Relaxed structures: Fm-3m K2PtCl6(111) on I41/amd BaCu2O2(100)

3 cells of K2PtCl6(111) on 2 of BaCu2O2(100), with [11-2] along [010]; the film is strained by −2.2% and −3.8% in the plane and +2.4% along its normal. The learned potential PET-MAD placed the film on the substrate, for up to three pairs of terminations. DFT then relaxed up to 6 Å on each side of the interface, with the rest of the substrate held and the rest of the film rigid, and the same atoms of each slab alone.

The interface (28 Ba, 72 Cl, 56 Cu, 24 K, 56 O and 12 Pt atoms), relaxed in r2SCAN+rVV10:
248
Lattice="-11.3854 0 0 -5.6927 -10.027 0 0 0 53.76" pbc="T T F"
Cu -11.384 -9.51 6.588
Cu -5.691 -9.51 6.588
Ba -14.232 -7.664 6.957
O -11.387 -7.662 6.969
Ba -8.539 -7.664 6.957
O -5.694 -7.662 6.969
Ba -11.382 -4.999 6.971
Ba -5.689 -4.999 6.971
Cu -9.961 -1.372 6.986
Cu -7.122 -1.372 6.99
Cu -4.268 -1.372 6.986
Cu -1.429 -1.372 6.99
O -14.236 -5.194 7.131
O -8.544 -5.194 7.131
O -11.388 -2.486 7.13
O -5.695 -2.486 7.13
O -8.541 -0.259 7.167
O -2.849 -0.259 7.167
Cu -8.539 -4.015 8.489
Cu -2.847 -4.015 8.489
Cu -11.386 -8.424 8.708
Cu -5.693 -8.424 8.708
O -14.233 -7.482 9.811
O -8.54 -7.482 9.811
Cu -12.804 -6.328 9.807
Cu -9.972 -6.329 9.807
Cu -7.112 -6.328 9.807
Cu -4.279 -6.329 9.807
O -11.387 -5.158 9.821
O -5.695 -5.158 9.821
O -8.538 -2.727 9.813
O -2.846 -2.727 9.813
O -11.388 -9.876 9.889
O -5.695 -9.876 9.889
Ba -11.386 -2.538 9.856
Ba -5.693 -2.538 9.856
Ba -8.539 -0.067 9.868
Ba -2.846 -0.067 9.868
Cu -11.385 -8.774 11.311
Cu -5.693 -8.774 11.311
Cu -8.539 -3.76 11.311
Cu -2.846 -3.76 11.311
O -11.385 -7.624 12.734
O -5.693 -7.624 12.734
Ba -14.232 -7.52 12.734
Ba -8.539 -7.52 12.734
Ba -11.385 -5.013 12.734
Ba -5.693 -5.013 12.734
O -8.539 -4.91 12.734
O -2.846 -4.91 12.734
O -11.385 -2.403 12.734
O -5.693 -2.403 12.734
Cu -9.962 -1.253 12.734
Cu -7.116 -1.253 12.734
Cu -4.269 -1.253 12.734
Cu -1.423 -1.253 12.734
O -8.539 -0.104 12.734
O -2.846 -0.104 12.734
Cu -11.385 -8.774 14.157
Cu -5.693 -8.774 14.157
Cu -8.539 -3.76 14.157
Cu -2.846 -3.76 14.157
O -11.385 -9.923 15.581
O -5.693 -9.923 15.581
O -14.232 -7.417 15.581
O -8.539 -7.417 15.581
Cu -12.809 -6.267 15.581
Cu -9.962 -6.267 15.581
Cu -7.116 -6.267 15.581
Cu -4.269 -6.267 15.581
O -11.385 -5.117 15.581
O -5.693 -5.117 15.581
O -8.539 -2.61 15.581
O -2.846 -2.61 15.581
Ba -11.385 -2.507 15.581
Ba -5.693 -2.507 15.581
Ba -8.539 0 15.581
Ba -2.846 0 15.581
Cu -11.385 -8.774 17.004
Cu -5.693 -8.774 17.004
Cu -8.539 -3.76 17.004
Cu -2.846 -3.76 17.004
O -11.385 -7.624 18.427
O -5.693 -7.624 18.427
Ba -14.232 -7.52 18.427
Ba -8.539 -7.52 18.427
Ba -11.385 -5.013 18.427
Ba -5.693 -5.013 18.427
O -8.539 -4.91 18.427
O -2.846 -4.91 18.427
O -11.385 -2.403 18.427
O -5.693 -2.403 18.427
Cu -9.962 -1.253 18.427
Cu -7.116 -1.253 18.427
Cu -4.269 -1.253 18.427
Cu -1.423 -1.253 18.427
O -8.539 -0.104 18.427
O -2.846 -0.104 18.427
Cu -11.398 -8.757 19.843
Cu -5.688 -8.815 19.796
Cu -2.845 -3.742 19.823
Cu -8.541 -3.906 19.956
O -5.689 -9.942 21.211
O -11.4 -9.875 21.263
O -8.539 -7.396 21.332
Cu -4.28 -6.338 21.343
Cu -7.12 -6.237 21.349
O -11.428 -5.182 21.304
O -5.66 -5.144 21.287
Ba -11.366 -2.584 21.302
O -2.844 -2.639 21.262
Ba -5.702 -2.541 21.278
Ba -8.542 -0.103 21.284
Ba -2.859 -0.008 21.27
O -14.253 -7.509 21.352
Cu -12.814 -6.369 21.37
Cu -9.982 -6.279 21.353
O -8.556 -2.816 21.415
Cu -5.719 -8.622 22.487
Cu -2.826 -3.951 22.547
Cu -11.446 -8.592 22.58
Cu -8.46 -3.965 22.863
O -14.181 -5.117 23.892
O -5.64 -2.328 23.896
O -5.76 -7.587 23.984
O -11.373 -2.343 23.96
O -8.51 -0.14 23.996
O -2.802 -0.1 23.993
O -11.478 -7.635 24.141
Cu -7.055 -1.215 24.124
Cu -4.234 -1.208 24.078
Cu -1.361 -1.177 24.076
Ba -14.312 -7.574 24.185
Ba -8.547 -7.482 24.195
Cu -9.951 -1.23 24.157
O -8.289 -4.998 24.324
Ba -5.567 -4.838 24.359
Ba -11.512 -4.861 24.462
Cu -5.639 -9.253 24.896
Cu -11.276 -9.321 24.962
Cl -16.406 -9.9 26.911
Cl -10.7 -9.892 27.039
Cl -4.827 -6.606 27.114
Cl -13.429 -4.959 27.067
Cl -7.812 -8.173 27.21
Cl -10.613 -6.56 27.165
Cl -4.968 -3.265 27.21
Cl -10.685 -3.227 27.17
Cl -7.837 -1.537 27.248
K -2.158 -1.578 27.314
K -7.914 -4.747 27.401
K -13.38 -8.328 27.656
Pt -5.862 -8.251 28.489
Pt -11.586 -4.896 28.55
Pt -5.903 -1.572 28.549
Cl -6.805 -9.906 29.841
Cl -15.392 -8.342 29.886
Cl -6.762 -6.58 29.924
Cl -12.553 -3.26 29.907
Cl -3.984 -1.542 29.862
Cl -12.442 -9.969 29.991
Cl -12.499 -6.522 29.957
Cl -9.714 -4.87 29.96
Cl -6.813 -3.221 30.014
K -4.012 -4.886 30.128
K -9.622 -8.216 30.172
K -9.665 -1.602 30.176
K -5.88 -8.245 32.825
K -11.573 -4.903 32.825
K -5.88 -1.561 32.825
Cl -14.449 -9.951 32.899
Cl -8.734 -9.868 32.898
Cl -11.549 -8.259 32.889
Cl -8.756 -6.609 32.899
Cl -14.427 -6.525 32.898
Cl -5.856 -4.916 32.889
Cl -3.063 -3.267 32.899
Cl -8.734 -3.183 32.898
Cl -11.549 -1.574 32.889
Pt -9.68 -8.245 34.263
Pt -3.987 -4.903 34.263
Pt -9.68 -1.561 34.263
Cl -16.317 -9.962 35.624
Cl -10.601 -9.882 35.626
Cl -7.811 -8.228 35.636
Cl -10.624 -6.62 35.624
Cl -4.908 -6.54 35.626
Cl -13.504 -4.886 35.636
Cl -4.931 -3.278 35.624
Cl -10.601 -3.198 35.626
Cl -7.811 -1.543 35.636
K -13.48 -8.245 35.703
K -7.787 -4.903 35.703
K -2.094 -1.561 35.703
K -9.675 -8.245 38.535
K -3.982 -4.903 38.535
K -9.675 -1.561 38.535
Cl -6.859 -9.951 38.609
Cl -12.529 -9.868 38.608
Cl -15.344 -8.259 38.599
Cl -12.551 -6.609 38.609
Cl -6.837 -6.525 38.608
Cl -9.651 -4.916 38.599
Cl -6.859 -3.267 38.609
Cl -12.529 -3.183 38.608
Cl -3.959 -1.574 38.599
Pt -13.475 -8.245 39.972
Pt -7.782 -4.903 39.972
Pt -2.089 -1.561 39.972
Cl -8.727 -9.962 41.334
Cl -14.396 -9.882 41.336
Cl -11.606 -8.228 41.346
Cl -14.419 -6.62 41.334
Cl -8.703 -6.54 41.336
Cl -5.913 -4.886 41.346
Cl -8.727 -3.278 41.334
Cl -3.01 -3.198 41.336
Cl -11.606 -1.543 41.346
K -5.889 -8.245 41.413
K -11.582 -4.903 41.413
K -5.889 -1.561 41.413
K -13.473 -8.245 44.221
K -7.78 -4.903 44.221
K -2.087 -1.561 44.221
Cl -10.654 -9.96 44.328
Cl -16.33 -9.862 44.326
Cl -7.752 -8.252 44.3
Cl -4.961 -6.618 44.328
Cl -10.637 -6.52 44.326
Cl -13.444 -4.91 44.3
Cl -10.654 -3.276 44.328
Cl -4.944 -3.177 44.326
Cl -7.752 -1.567 44.3
Pt -5.896 -8.245 45.707
Pt -11.589 -4.903 45.707
Pt -5.896 -1.56 45.707
K -9.706 -8.246 46.898
K -4.013 -4.904 46.898
K -9.706 -1.561 46.898
Cl -12.548 -9.947 47.05
Cl -6.855 -6.604 47.05
Cl -12.548 -3.262 47.05
Cl -6.839 -9.893 47.05
Cl -15.413 -8.236 47.086
Cl -12.532 -6.55 47.05
Cl -9.72 -4.893 47.086
Cl -6.839 -3.208 47.05
Cl -4.027 -1.551 47.086

The strained slab of Fm-3m K2PtCl6(111) alone (72 Cl, 24 K and 12 Pt atoms), relaxed in r2SCAN+rVV10:
108
Lattice="-11.3854 0 0 -5.6927 -10.027 0 0 0 33.6" pbc="T T F"
Cl -16.304 -9.886 6.902
Cl -10.609 -9.948 6.897
Cl -7.739 -8.244 6.88
Cl -4.917 -6.606 6.889
Cl -10.609 -6.543 6.909
Cl -13.432 -4.903 6.888
Cl -10.612 -3.262 6.895
Cl -4.921 -3.202 6.908
Cl -7.74 -1.558 6.889
K -13.441 -8.242 7.061
K -7.752 -4.895 7.061
K -2.058 -1.557 7.06
Pt -5.86 -8.24 8.236
Pt -11.553 -4.898 8.242
Pt -5.861 -1.556 8.244
Cl -12.486 -9.955 9.618
Cl -6.793 -9.859 9.621
Cl -15.385 -8.234 9.629
Cl -6.795 -6.614 9.611
Cl -12.485 -6.517 9.627
Cl -9.692 -4.89 9.635
Cl -12.489 -3.272 9.616
Cl -6.793 -3.174 9.629
Cl -3.999 -1.55 9.636
K -9.665 -8.238 9.706
K -3.975 -4.897 9.703
K -9.668 -1.553 9.707
K -5.875 -8.241 12.499
K -11.568 -4.899 12.499
K -5.875 -1.556 12.499
Cl -14.444 -9.947 12.573
Cl -8.729 -9.864 12.572
Cl -11.544 -8.255 12.563
Cl -8.751 -6.605 12.573
Cl -14.422 -6.521 12.572
Cl -5.851 -4.912 12.563
Cl -3.059 -3.263 12.573
Cl -8.729 -3.179 12.572
Cl -11.544 -1.57 12.563
Pt -9.675 -8.241 13.937
Pt -3.982 -4.899 13.937
Pt -9.675 -1.556 13.937
Cl -16.312 -9.958 15.299
Cl -10.596 -9.878 15.3
Cl -7.806 -8.224 15.31
Cl -10.619 -6.616 15.299
Cl -4.903 -6.536 15.3
Cl -13.499 -4.881 15.31
Cl -4.926 -3.273 15.299
Cl -10.596 -3.194 15.3
Cl -7.806 -1.539 15.31
K -13.475 -8.241 15.377
K -7.782 -4.899 15.377
K -2.089 -1.557 15.377
K -9.67 -8.241 18.209
K -3.977 -4.899 18.209
K -9.67 -1.556 18.209
Cl -12.524 -9.864 18.282
Cl -6.854 -9.947 18.283
Cl -15.339 -8.255 18.273
Cl -12.546 -6.605 18.283
Cl -6.832 -6.521 18.282
Cl -9.646 -4.912 18.273
Cl -6.854 -3.263 18.283
Cl -12.524 -3.179 18.282
Cl -3.954 -1.57 18.273
Pt -13.47 -8.241 19.646
Pt -7.777 -4.899 19.646
Pt -2.084 -1.556 19.646
Cl -8.722 -9.958 21.008
Cl -14.391 -9.878 21.01
Cl -11.601 -8.224 21.02
Cl -14.414 -6.616 21.008
Cl -8.698 -6.536 21.01
Cl -5.908 -4.881 21.02
Cl -8.722 -3.273 21.008
Cl -3.006 -3.194 21.01
Cl -11.601 -1.539 21.02
K -5.885 -8.241 21.087
K -11.577 -4.899 21.087
K -5.884 -1.557 21.087
K -13.468 -8.241 23.895
K -7.775 -4.899 23.895
K -2.083 -1.556 23.895
Cl -10.649 -9.956 24.002
Cl -16.325 -9.858 24
Cl -7.747 -8.248 23.974
Cl -4.956 -6.614 24.002
Cl -10.632 -6.516 24
Cl -13.439 -4.906 23.974
Cl -10.649 -3.272 24.002
Cl -4.939 -3.173 24
Cl -7.747 -1.563 23.974
Pt -5.891 -8.241 25.381
Pt -11.584 -4.899 25.381
Pt -5.891 -1.556 25.381
K -9.701 -8.242 26.572
K -4.008 -4.9 26.572
K -9.701 -1.557 26.572
Cl -12.543 -9.943 26.724
Cl -6.834 -9.888 26.724
Cl -6.851 -6.6 26.724
Cl -12.527 -6.546 26.724
Cl -12.543 -3.258 26.724
Cl -6.834 -3.204 26.724
Cl -15.408 -8.232 26.76
Cl -9.715 -4.889 26.76
Cl -4.022 -1.547 26.76
